Relaxed surfaces of ScAl3N4 (Cm)

Miller indices refer to the conventional cell with roughly a = 11.6 Å, b = 3.2 Å, c = 5.6 Å, beta = 118.8°. A slab's termination, or an adsorbate's site, needn't be the most stable one. Unless it was free, the lattice is the bulk crystal's, which may come from another functional.

A (010) slab (21 Al, 28 N and 7 Sc atoms), relaxed in r2SCAN:
56
Lattice="5.5943 0 0 0.0032 10.0884 0 0 0 24.515" pbc="T T F"
Sc 0.068 0.037 7.23
N 3.819 5.73 7.3
N 3.739 0.554 7.541
N 5.51 3.095 7.599
N 5.588 8.202 7.605
Al 5.361 4.895 7.673
Al 3.961 7.473 7.725
Al 3.888 2.317 7.822
N 1.045 0.617 8.928
Sc 2.744 5.086 8.909
Al 2.787 10.021 9.014
Al 0.943 2.48 9.051
N 2.765 3.008 9.107
N 0.766 5.617 9.056
Al 0.904 7.53 9.06
N 2.773 8.063 9.072
Sc 5.572 0.01 10.577
N 3.785 5.645 10.597
N 3.562 0.519 10.667
Al 3.662 2.424 10.704
N 5.541 3.003 10.669
Al 5.526 4.977 10.662
Al 3.739 7.525 10.681
N 5.586 8.021 10.678
N 0.982 0.588 12.257
Al 0.907 2.465 12.257
N 2.753 2.981 12.257
Sc 2.762 5.06 12.257
N 0.76 5.563 12.257
Al 0.872 7.476 12.257
N 2.751 8.041 12.257
Al 2.731 10.014 12.257
N 3.562 0.519 13.848
Al 3.662 2.424 13.811
N 5.541 3.003 13.846
Al 3.739 7.525 13.834
N 5.586 8.021 13.837
Sc 5.572 0.01 13.938
Al 5.526 4.977 13.853
N 3.785 5.645 13.918
N 2.765 3.008 15.408
N 2.773 8.063 15.443
Al 0.943 2.48 15.464
N 0.766 5.617 15.459
Al 0.904 7.53 15.455
Al 2.787 10.021 15.501
N 1.045 0.617 15.587
Sc 2.744 5.086 15.606
Al 3.888 2.317 16.692
Al 5.361 4.895 16.842
Al 3.961 7.473 16.79
N 5.51 3.095 16.916
N 5.588 8.202 16.91
N 3.739 0.554 16.974
N 3.819 5.73 17.215
Sc 0.068 0.037 17.285

A (10-1) slab (12 Al, 16 N and 4 Sc atoms), relaxed in r2SCAN with the first 16 atoms held:
32
Lattice="3.205 0 0 0 10.0884 0 0 0 24.363" pbc="T T F"
Al 1.602 0.049 10.248
N 1.602 2.01 10.247
Sc 1.602 5.037 10.286
N 1.602 7.111 10.283
N 0 9.564 11.091
Al 0 2.537 11.221
Al 0 7.661 11.174
N 0 4.411 11.319
Al 0 5.092 13.045
N 0 7.053 13.044
N 0 2.066 13.08
Sc 0 10.08 13.084
N 1.602 4.519 13.888
Al 1.602 2.616 13.971
Al 1.602 7.581 14.018
N 1.602 9.454 14.116
Sc 0 10.04 7.397
N 0 1.881 7.609
N 0 7.02 7.644
Al 0 5.221 7.673
N 1.602 4.433 8.168
Al 1.602 2.478 8.322
Al 1.602 7.592 8.434
N 1.602 9.477 8.474
N 1.602 1.945 15.762
Al 1.602 0.056 15.903
N 1.602 7.151 15.925
Sc 1.602 4.984 16.046
Al 0 2.497 16.505
Al 0 7.931 16.46
N 0 9.691 16.709
N 0 4.208 16.922

A (11-1) slab (12 Al, 16 N and 4 Sc atoms), relaxed in r2SCAN with the first 16 atoms held:
32
Lattice="5.9856 0 0 -2.5147 5.4334 0 0 0 24.2333" pbc="T T F"
N 3.087 3.86 10.231
N 1.338 0.918 10.344
Al 4.652 2.774 10.272
Al 0.447 5.414 10.295
Al 5.942 0.023 11.202
N 4.29 1.079 11.202
Sc 1.721 2.681 11.221
N -0.024 3.801 11.22
N -2.04 5.202 13.012
Al 3.82 1.323 13.076
N 2.196 2.26 13.125
Al -0.476 4.117 13.053
Al 0.814 1.365 13.983
N -0.837 2.422 13.983
Sc 2.579 4.023 14.002
N 0.834 5.143 14.001
N -2.044 4.992 7.443
N 2.287 2.456 7.546
Al 3.71 1.458 7.818
Al -0.546 4.133 7.789
Sc 0.86 1.305 8.322
Al 2.61 4.083 8.326
N 0.934 5.126 8.408
N -0.865 2.447 8.463
N 1.338 1.05 15.826
Al 4.676 2.606 15.889
Al 0.437 5.43 15.856
N 3.051 3.581 16.024
Al 1.486 2.773 16.432
N 4.375 0.921 16.608
N -0.005 3.754 16.622
Sc 3.481 5.346 16.948

A (31-3) slab (21 Al, 28 N and 7 Sc atoms), relaxed in r2SCAN with the first 24 atoms held:
56
Lattice="7.5081 0 0 0.7315 7.4736 0 0 0 24.7676" pbc="T T F"
Al 4.362 0.679 10.745
N 3.114 2.116 10.674
N 6.09 1.502 10.781
Al 4.07 3.756 10.751
Al 1.01 4.341 10.786
N 2.753 5.209 10.75
Sc 8.213 7.438 10.784
N 7.223 5.695 10.87
N 5.167 3.977 12.285
Sc 2.025 1.826 12.396
Al 6.414 2.539 12.357
N 0.634 3.363 12.393
Al 6.122 5.617 12.363
Al 3.062 6.201 12.398
N 4.805 7.07 12.362
N 1.036 0.082 12.482
N 7.219 5.838 13.897
Al 7.442 0.004 13.974
Al 4.382 0.589 14.009
N 6.126 1.457 13.974
Sc 4.078 3.686 14.008
Al 0.958 4.4 13.969
N 2.686 5.224 14.005
N 3.088 1.943 14.094
Sc 4.162 3.681 7.357
N 3.091 2.024 7.546
N 7.404 5.815 7.496
Al 7.299 0.022 7.736
N 6.124 1.401 7.679
N 2.857 5.123 7.679
Al 1.165 4.582 7.835
Al 4.405 0.855 7.872
N 1.108 0.25 9.016
Al 2.033 1.915 9.059
Sc 6.162 5.549 9.11
Al 3.082 6.262 9.116
Al 6.453 2.49 9.178
N 0.694 3.327 9.162
N 5.128 3.811 9.181
N 4.771 7.11 9.2
N 1 0.205 15.557
Al 1.955 1.827 15.609
Al 6.468 2.407 15.643
N 0.677 3.296 15.559
Al 3.012 6.273 15.57
N 4.723 7.083 15.592
N 5.179 3.784 15.774
Sc 6.184 5.588 15.763
Al 4.372 0.875 16.882
Al 1.108 4.487 16.944
Al 3.815 3.67 16.976
N 6.106 1.279 17.08
N 2.786 5.139 17.053
N 3.012 2.044 17.159
N 7.377 5.687 17.382
Sc 0.785 7.448 17.423

A (10-1) slab (18 Al, 24 N and 6 Sc atoms), relaxed in r2SCAN with the first 16 atoms held:
48
Lattice="3.205 0 0 0 10.0884 0 0 0 29.9574" pbc="T T F"
Al 0 5.092 13.045
N 0 7.053 13.044
N 0 2.066 13.08
Sc 0 10.08 13.084
N 1.602 4.519 13.888
Al 1.602 2.616 13.971
Al 1.602 7.581 14.018
N 1.602 9.454 14.116
Al 1.602 0.047 15.842
N 1.602 2.008 15.842
Sc 1.602 5.035 15.881
N 1.602 7.109 15.877
N 0 9.563 16.685
Al 0 2.536 16.815
Al 0 7.659 16.768
N 0 4.409 16.913
Sc 0 9.992 7.399
N 0 1.833 7.626
Al 0 5.198 7.655
N 0 6.993 7.695
N 1.602 4.395 8.122
Al 1.602 2.45 8.314
Al 1.602 7.564 8.496
N 1.602 9.448 8.478
Al 1.602 0.072 10.226
Sc 1.602 4.991 10.247
N 1.602 2.021 10.276
N 1.602 7.07 10.35
N 0 9.556 11.068
Al 0 2.52 11.216
Al 0 7.645 11.194
N 0 4.412 11.3
N 0 2.075 18.646
N 0 7.02 18.628
Al 0 5.068 18.68
Sc 0 10.066 18.697
Al 1.602 2.664 19.481
N 1.602 4.549 19.553
Al 1.602 7.517 19.552
N 1.602 9.378 19.709
N 1.602 1.929 21.266
Al 1.602 0.049 21.468
N 1.602 7.131 21.5
Sc 1.602 4.964 21.707
Al 0 2.453 22.039
Al 0 7.932 22.003
N 0 9.697 22.273
N 0 4.145 22.537

A (010) slab (33 Al, 44 N and 11 Sc atoms), relaxed in r2SCAN with the first 24 atoms held:
88
Lattice="5.5943 0 0 0.0032 10.0884 0 0 0 30.9249" pbc="T T F"
Sc 0 0.006 13.86
N 3.602 0.523 13.86
Al 3.686 2.426 13.86
N 5.557 3.033 13.86
Al 5.558 4.994 13.86
N 3.832 5.677 13.86
Al 3.734 7.55 13.86
N 5.594 8.021 13.86
N 1.033 0.632 15.462
Al 0.936 2.506 15.462
N 2.795 2.977 15.462
Sc 2.799 5.05 15.462
N 0.807 5.567 15.462
Al 0.89 7.47 15.462
N 2.761 8.078 15.462
Al 2.762 10.039 15.462
Sc 0 0.006 17.065
N 3.602 0.523 17.065
Al 3.686 2.426 17.065
N 5.557 3.033 17.065
Al 5.558 4.994 17.065
N 3.832 5.677 17.065
Al 3.734 7.55 17.065
N 5.594 8.021 17.065
Sc 0.109 0.069 7.225
N 3.86 5.768 7.293
N 3.784 0.588 7.546
N 5.549 3.133 7.606
N 0.031 8.237 7.619
Al 5.4 4.933 7.673
Al 3.998 7.508 7.732
Al 3.931 2.349 7.835
N 1.09 0.654 8.916
Sc 2.783 5.114 8.897
Al 2.827 10.053 9.015
Al 0.983 2.515 9.058
N 2.804 3.038 9.12
N 0.808 5.648 9.056
Al 0.942 7.557 9.069
N 2.808 8.098 9.077
Sc 0.017 0.034 10.552
N 3.825 5.677 10.578
N 3.605 0.546 10.67
Al 3.7 2.448 10.721
N 5.576 3.036 10.676
Al 5.564 5.006 10.661
Al 3.77 7.555 10.689
N 0.024 8.046 10.69
N 1.024 0.621 12.22
Sc 2.802 5.072 12.224
Al 0.938 2.496 12.268
N 2.79 2.993 12.284
N 0.802 5.58 12.258
Al 0.899 7.488 12.269
N 2.772 8.071 12.263
Al 2.765 10.038 12.252
N 2.79 2.993 18.641
N 1.024 0.621 18.705
Al 0.938 2.496 18.657
Sc 2.802 5.072 18.701
N 0.802 5.58 18.667
Al 0.899 7.488 18.656
N 2.772 8.071 18.662
Al 2.765 10.038 18.673
Al 3.7 2.448 20.204
N 5.576 3.036 20.249
Al 3.77 7.555 20.236
N 0.024 8.046 20.235
N 3.605 0.546 20.255
Al 5.564 5.006 20.264
N 3.825 5.677 20.347
Sc 0.017 0.034 20.373
N 2.804 3.038 21.805
N 2.808 8.098 21.848
Al 0.983 2.515 21.867
N 0.808 5.648 21.869
Al 0.942 7.557 21.856
Al 2.827 10.053 21.91
N 1.09 0.654 22.009
Sc 2.783 5.114 22.028
Al 3.931 2.349 23.089
Al 3.998 7.508 23.193
N 5.549 3.133 23.319
Al 5.4 4.933 23.252
N 0.031 8.237 23.306
N 3.784 0.588 23.379
N 3.86 5.768 23.632
Sc 0.109 0.069 23.7

A (11-1) slab (18 Al, 24 N and 6 Sc atoms), relaxed in r2SCAN with the first 16 atoms held:
48
Lattice="5.9856 0 0 -2.5147 5.4334 0 0 0 29.7952" pbc="T T F"
N -2.04 5.202 13.012
Al 3.82 1.323 13.076
N 2.196 2.26 13.125
Al -0.476 4.117 13.053
Al 0.814 1.365 13.983
N -0.837 2.422 13.983
Sc 2.579 4.023 14.002
N 0.834 5.143 14.001
Al 2.897 0.026 15.834
N 1.332 1.111 15.793
Al 4.678 2.665 15.857
N 3.054 3.603 15.906
N 4.206 1.052 16.782
Al 1.673 2.707 16.764
N 0.021 3.764 16.764
Sc 3.437 5.366 16.783
N -2.037 4.975 7.433
N 2.295 2.449 7.56
Al -0.546 4.127 7.841
Al 3.709 1.452 7.879
Sc 0.845 1.302 8.284
Al 2.616 4.08 8.323
N -0.867 2.445 8.528
N 0.942 5.114 8.454
N 3.11 3.865 10.23
N 1.334 0.887 10.284
Al 4.652 2.774 10.36
Al 0.436 5.402 10.354
Al 5.953 0.016 11.185
N 4.285 1.073 11.211
Sc 1.74 2.651 11.175
N -0.007 3.788 11.243
Al 3.777 1.344 18.608
N 2.206 2.439 18.566
Al -0.459 4.006 18.634
N -2.081 4.978 18.74
N -0.9 2.374 19.502
Al 2.505 4.027 19.529
N 0.868 5.095 19.513
Sc 0.875 1.312 19.634
Al 4.677 2.64 21.374
N 3.06 3.682 21.375
Al 0.433 5.254 21.435
N 1.335 0.792 21.638
Al 3.236 5.405 21.98
N 4.266 0.96 22.147
N 0.125 3.555 22.122
Sc 1.741 2.57 22.533

A (31-3) slab (33 Al, 44 N and 11 Sc atoms), relaxed in r2SCAN with the first 26 atoms held:
88
Lattice="7.5081 0 0 0.7315 7.4736 0 0 0 31.2148" pbc="T T F"
N 1.036 0.082 12.482
N 7.219 5.838 13.897
Al 7.442 0.004 13.974
Al 4.382 0.589 14.009
N 6.126 1.457 13.974
Sc 4.078 3.686 14.008
Al 0.958 4.4 13.969
N 2.686 5.224 14.005
N 3.088 1.943 14.094
N 1.031 0.225 15.509
Al 1.987 1.865 15.586
Al 6.435 2.449 15.621
N 0.67 3.318 15.586
Sc 6.13 5.547 15.619
Al 3.01 6.261 15.581
N 4.738 7.085 15.616
N 5.14 3.804 15.706
N 3.084 2.086 17.121
Al 4.331 0.648 17.193
N 6.059 1.472 17.228
Al 4.039 3.726 17.198
Al 0.979 4.31 17.233
N 2.722 5.179 17.197
Sc 8.182 7.408 17.231
N 7.192 5.665 17.318
N 5.136 3.947 18.733
Sc 4.17 3.667 7.335
N 3.1 2.014 7.534
N 7.422 5.803 7.482
Al 7.31 0.009 7.725
N 6.135 1.386 7.699
N 2.874 5.109 7.698
Al 4.414 0.855 7.906
Al 1.179 4.574 7.853
N 1.124 0.241 8.997
Al 2.038 1.908 9.045
Sc 6.162 5.544 9.085
Al 3.096 6.263 9.123
Al 6.468 2.479 9.194
N 0.706 3.32 9.18
N 5.142 3.797 9.154
N 4.783 7.107 9.232
N 3.127 2.098 10.636
Al 4.065 3.753 10.69
Al 4.384 0.672 10.805
N 6.113 1.495 10.815
Al 1.009 4.345 10.822
N 2.747 5.215 10.771
N 7.204 5.689 10.839
Sc 0.735 7.42 10.76
N 5.16 3.971 12.255
Al 6.118 5.61 12.349
Sc 2.036 1.829 12.374
Al 6.415 2.538 12.367
N 0.634 3.364 12.405
Al 3.063 6.198 12.404
N 4.805 7.065 12.382
Al 6.387 2.505 18.796
N 0.601 3.333 18.829
Al 6.093 5.585 18.83
Al 3.025 6.17 18.833
N 4.772 7.039 18.794
Sc 2.002 1.797 18.862
N 0.994 0.051 18.959
Al 4.37 0.552 20.409
N 6.097 1.438 20.397
Al 0.921 4.376 20.382
N 2.661 5.18 20.414
N 7.151 5.79 20.405
Sc 4.104 3.669 20.485
Al 8.121 7.435 20.466
N 3.079 1.925 20.573
N 0.974 0.167 22.014
N 0.656 3.258 21.993
Al 2.985 6.236 21.991
N 4.691 7.049 22.011
Al 1.93 1.794 22.062
Al 6.454 2.367 22.091
N 5.173 3.742 22.263
Sc 6.145 5.56 22.266
Al 4.338 0.842 23.302
Al 3.788 3.625 23.437
Al 1.091 4.448 23.377
N 6.079 1.214 23.504
N 2.77 5.1 23.474
N 2.981 2.003 23.62
N 7.372 5.643 23.862
Sc 0.769 7.407 23.885
